Relaxed structures: Fm-3m Ca(111) on Pbcn W2C(101)

6 cells of Ca(111) on 2 of W2C(101), with [1-21] along [10-1]; the film is strained by +3.0% and +2.9% in the plane and −0.8% along its normal. The learned potential PET-MAD placed the film on the substrate, for up to three pairs of terminations. DFT then relaxed up to 6 Å on each side of the interface, with the rest of the substrate held and the rest of the film rigid, and the same atoms of each slab alone.

The interface (C28Ca24W56), relaxed in r2SCAN+rVV10:
108
Lattice="0 7.0081 0 -12.126 0 0 0 0 35.84" pbc="T T F"
C -9.973 1.504 6.588
C -3.91 1.504 6.588
W -8.326 2.775 6.735
W -2.263 2.775 6.735
W -11.466 2.984 6.815
W -5.403 2.984 6.815
C -11.417 5.002 6.81
C -5.354 5.002 6.81
W -11.27 6.998 7.246
W -5.207 6.998 7.246
W -8.492 0.186 7.363
W -2.429 0.186 7.363
W -9.813 4.924 8.232
W -3.751 4.924 8.232
W -6.813 4.869 8.373
W -0.75 4.869 8.373
C -8.355 3.426 8.627
C -2.292 3.426 8.627
C -6.799 6.933 8.608
C -0.736 6.933 8.608
W -9.878 1.967 8.908
W -6.773 2.012 8.862
W -3.815 1.967 8.908
W -0.71 2.012 8.862
W -11.366 6.766 10.101
W -8.348 6.793 10.063
W -5.303 6.766 10.101
W -2.285 6.793 10.063
C -9.831 5.332 10.329
C -3.768 5.332 10.329
C -11.383 1.848 10.393
C -5.32 1.848 10.393
W -11.38 3.945 10.618
W -5.317 3.945 10.618
W -8.341 3.887 10.666
W -2.277 3.887 10.666
W -9.839 1.732 11.805
W -3.776 1.732 11.805
W -6.808 1.69 11.852
W -0.745 1.69 11.852
C -8.36 0.271 12.112
C -2.297 0.271 12.112
C -6.797 3.775 12.112
C -0.734 3.775 12.112
W -9.839 5.818 12.418
W -3.776 5.818 12.418
W -6.808 5.861 12.371
W -0.745 5.861 12.371
W -8.353 3.637 13.547
W -11.373 3.588 13.564
W -5.32 3.594 13.584
W -2.284 3.651 13.553
C -11.371 5.694 13.83
C -9.83 2.187 13.904
C -3.771 2.198 13.915
C -5.33 5.698 13.853
W -11.376 0.775 14.122
W -5.321 0.779 14.138
W -8.337 0.74 14.178
W -2.279 0.745 14.163
W -0.707 5.538 15.295
W -9.847 5.584 15.282
W -3.791 5.569 15.291
W -6.782 5.535 15.353
C -0.733 0.597 15.6
C -8.348 4.112 15.567
C -2.258 4.129 15.588
C -6.804 0.598 15.655
W -6.792 2.677 15.891
W -0.716 2.675 15.864
W -9.801 2.611 15.992
W -3.697 2.634 16.001
W -8.493 0.374 16.921
W -2.413 0.404 16.884
W -11.33 0.474 17.015
W -5.232 0.533 17.032
W -11.37 4.463 17.347
C -5.311 2.52 17.429
W -5.298 4.544 17.378
C -11.447 2.435 17.513
W -8.401 4.69 17.482
W -2.17 4.849 17.484
C -3.876 6.043 17.548
C -9.964 6.023 17.681
Ca -1.351 2.421 19.212
Ca -9.828 2.428 19.413
Ca -6.099 2.605 19.68
Ca -11.916 6.058 19.844
Ca -7.416 6.212 19.888
Ca -3.716 6.176 19.966
Ca -11.838 1.365 22.943
Ca -9.764 4.841 22.924
Ca -7.805 1.375 23.032
Ca -3.759 1.427 22.963
Ca -1.68 4.842 22.995
Ca -5.744 4.893 23.093
Ca -9.799 0.213 26.234
Ca -5.757 0.213 26.234
Ca -1.715 0.213 26.234
Ca -11.82 3.717 26.234
Ca -7.778 3.717 26.234
Ca -3.736 3.717 26.234
Ca -9.802 2.557 29.34
Ca -5.76 2.557 29.34
Ca -1.718 2.557 29.34
Ca -11.823 6.062 29.34
Ca -7.781 6.062 29.34
Ca -3.739 6.062 29.34

The strained slab of Fm-3m Ca(111) alone (Ca24), relaxed in r2SCAN+rVV10:
24
Lattice="0 7.0081 0 -12.126 0 0 0 0 22.4" pbc="T T F"
Ca -9.846 2.553 6.426
Ca -5.804 2.553 6.427
Ca -1.762 2.552 6.424
Ca -11.867 6.057 6.425
Ca -7.825 6.057 6.426
Ca -3.783 6.057 6.425
Ca -11.868 1.396 9.563
Ca -7.826 1.398 9.564
Ca -3.783 1.397 9.563
Ca -9.847 4.901 9.563
Ca -5.804 4.902 9.564
Ca -1.762 4.9 9.563
Ca -9.847 0.223 12.772
Ca -5.805 0.223 12.772
Ca -1.763 0.223 12.772
Ca -11.868 3.727 12.772
Ca -7.826 3.727 12.772
Ca -3.784 3.727 12.772
Ca -9.85 2.567 15.878
Ca -5.808 2.567 15.878
Ca -1.766 2.567 15.878
Ca -11.871 6.071 15.878
Ca -7.829 6.071 15.878
Ca -3.787 6.071 15.878

The interface (C28Ca24W56), relaxed in r2SCAN+rVV10:
108
Lattice="0 7.0081 0 -12.126 0 0 0 0 35.84" pbc="T T F"
C -9.976 1.391 6.509
C -3.913 1.391 6.509
W -11.318 2.894 6.723
W -5.255 2.894 6.723
C -11.453 4.933 6.66
C -5.389 4.933 6.66
W -11.368 6.919 7.061
W -5.305 6.919 7.061
W -8.529 0.171 7.215
W -2.466 0.171 7.215
W -9.796 4.923 8.118
W -3.732 4.923 8.118
W -6.819 4.829 8.248
W -0.755 4.829 8.248
C -8.334 3.446 8.318
C -2.271 3.446 8.318
C -6.81 6.939 8.449
C -0.747 6.939 8.449
W -6.808 2.058 8.631
W -0.745 2.058 8.631
W -9.818 2.037 8.663
W -3.755 2.037 8.663
W -11.357 6.781 9.927
W -8.329 6.783 9.879
W -5.294 6.781 9.927
W -2.266 6.783 9.879
C -11.379 1.851 10.158
C -5.316 1.851 10.158
C -9.837 5.332 10.168
C -3.774 5.332 10.168
W -11.393 3.931 10.432
W -5.33 3.931 10.432
W -8.351 3.883 10.498
W -2.288 3.883 10.498
W -9.839 1.732 11.617
W -3.776 1.732 11.617
W -6.808 1.69 11.664
W -0.745 1.69 11.664
C -8.36 0.271 11.923
C -2.297 0.271 11.923
C -6.797 3.775 11.923
C -0.734 3.775 11.923
W -9.839 5.818 12.23
W -3.776 5.818 12.23
W -6.808 5.861 12.182
W -0.745 5.861 12.182
W -11.392 3.593 13.404
W -8.343 3.647 13.367
W -5.319 3.581 13.39
W -2.27 3.633 13.365
C -3.754 2.159 13.638
C -9.837 2.179 13.656
C -11.378 5.694 13.686
C -5.314 5.683 13.664
W -8.34 0.733 13.989
W -2.256 0.718 14.008
W -11.395 0.776 13.982
W -5.321 0.77 13.966
W -6.785 5.533 15.127
W -3.774 5.561 15.119
W -0.702 5.518 15.185
W -9.821 5.606 15.151
C -6.851 0.6 15.446
C -8.322 4.133 15.416
C -2.257 4.118 15.412
C -0.763 0.597 15.501
W -9.829 2.673 15.696
W -6.743 2.704 15.706
W -3.769 2.657 15.658
W -0.686 2.705 15.763
W -5.237 0.395 16.736
W -11.293 0.462 16.85
W -8.441 0.527 16.848
W -2.352 0.394 16.903
W -5.31 4.496 17.226
C -5.305 2.421 17.261
C -11.362 2.527 17.285
W -11.334 4.622 17.303
W -2.37 4.469 17.43
W -8.336 4.561 17.42
C -9.8 6.041 17.366
C -3.807 5.954 17.369
W -3.487 2.273 18.233
W -9.596 2.547 18.333
Ca -6.708 2.542 19.341
Ca -0.521 2.448 19.372
Ca -0.981 6.155 19.662
Ca -4.98 6.483 19.687
Ca -9.415 6.65 19.744
Ca -3.494 3.529 20.841
Ca -9.565 3.598 21.632
Ca -11.397 0.44 23.026
Ca -3.278 0.378 22.957
Ca -7.334 0.521 22.976
Ca -1.047 4.022 23.264
Ca -5.794 4.095 23.257
Ca -9.44 1.701 26.271
Ca -5.398 1.701 26.271
Ca -1.356 1.701 26.271
Ca -11.461 5.205 26.271
Ca -7.419 5.205 26.271
Ca -3.377 5.205 26.271
Ca -11.464 2.861 29.377
Ca -7.422 2.861 29.377
Ca -3.38 2.861 29.377
Ca -9.443 6.365 29.377
Ca -5.401 6.365 29.377
Ca -1.359 6.365 29.377

The interface (C28Ca24W56), relaxed in r2SCAN+rVV10:
108
Lattice="0 7.0081 0 -12.126 0 0 0 0 38.4" pbc="T T F"
W -9.562 5.11 7.657
W -3.498 5.11 7.657
C -9.894 1.536 8.448
C -3.831 1.536 8.448
W -8.386 2.931 8.461
W -2.323 2.931 8.461
C -11.403 5.04 8.494
C -5.34 5.04 8.494
W -11.444 2.938 8.56
W -5.381 2.938 8.56
W -8.504 0.082 9.039
W -2.441 0.082 9.039
W -11.252 0.052 9.055
W -5.189 0.052 9.055
W -9.836 4.843 10.148
W -6.738 4.824 10.084
W -3.773 4.843 10.148
W -0.675 4.824 10.084
C -8.308 3.395 10.427
C -2.245 3.395 10.427
C -6.834 6.902 10.359
C -0.771 6.902 10.359
W -6.752 1.988 10.639
W -0.689 1.988 10.639
W -9.843 1.952 10.728
W -3.78 1.952 10.728
W -8.347 6.801 11.842
W -2.284 6.801 11.842
W -11.386 6.759 11.875
W -5.323 6.759 11.875
C -11.384 1.841 12.177
C -5.32 1.841 12.177
C -9.828 5.354 12.193
C -3.765 5.354 12.193
W -11.38 3.939 12.423
W -5.317 3.939 12.423
W -8.333 3.882 12.466
W -2.27 3.882 12.466
W -9.839 1.732 13.604
W -3.776 1.732 13.604
W -6.808 1.69 13.652
W -0.745 1.69 13.652
C -8.36 0.271 13.911
C -2.297 0.271 13.911
C -6.797 3.775 13.911
C -0.734 3.775 13.911
W -9.84 5.821 14.238
W -3.784 5.812 14.235
W -6.808 5.859 14.194
W -0.751 5.857 14.197
W -2.324 3.653 15.332
W -11.384 3.6 15.394
W -5.364 3.598 15.416
W -8.371 3.656 15.354
C -9.838 2.192 15.691
C -3.793 2.179 15.653
C -11.372 5.681 15.702
C -5.325 5.676 15.703
W -11.375 0.766 15.921
W -5.342 0.761 15.94
W -2.272 0.727 15.952
W -8.312 0.754 15.968
W -6.81 5.494 17.201
W -3.736 5.507 17.161
W -0.762 5.485 17.157
W -9.798 5.563 17.176
C -0.782 0.578 17.38
C -6.832 0.581 17.451
C -8.329 4.117 17.488
C -2.27 4.068 17.465
W -0.719 2.684 17.567
W -3.699 2.573 17.677
W -9.774 2.67 17.74
W -6.81 2.695 17.683
W -2.422 0.38 18.695
W -8.547 0.54 18.684
W -11.38 0.587 18.727
W -5.245 0.486 18.765
W -5.212 4.544 19.121
W -11.295 4.623 19.108
C -5.213 2.509 19.226
C -11.518 2.587 19.211
C -3.742 5.964 19.343
C -9.961 6.181 19.407
Ca -2.247 3.646 20.232
Ca -8.031 5.258 20.557
Ca -6.495 2.096 21.205
Ca -10.178 2.316 21.2
Ca -0.295 6.499 21.419
Ca -4.13 6.448 21.651
Ca -4.195 3.498 24.23
Ca -0.223 3.577 24.212
Ca -10.199 0.071 24.503
Ca -8.252 3.584 24.459
Ca -6.31 0.048 24.607
Ca -2.135 0.085 24.668
Ca -8.236 1.233 27.7
Ca -4.194 1.233 27.7
Ca -0.152 1.233 27.7
Ca -10.257 4.737 27.7
Ca -6.215 4.737 27.7
Ca -2.173 4.737 27.7
Ca -10.26 2.392 30.806
Ca -6.218 2.392 30.806
Ca -2.176 2.392 30.806
Ca -8.239 5.896 30.806
Ca -4.197 5.896 30.806
Ca -0.155 5.896 30.806
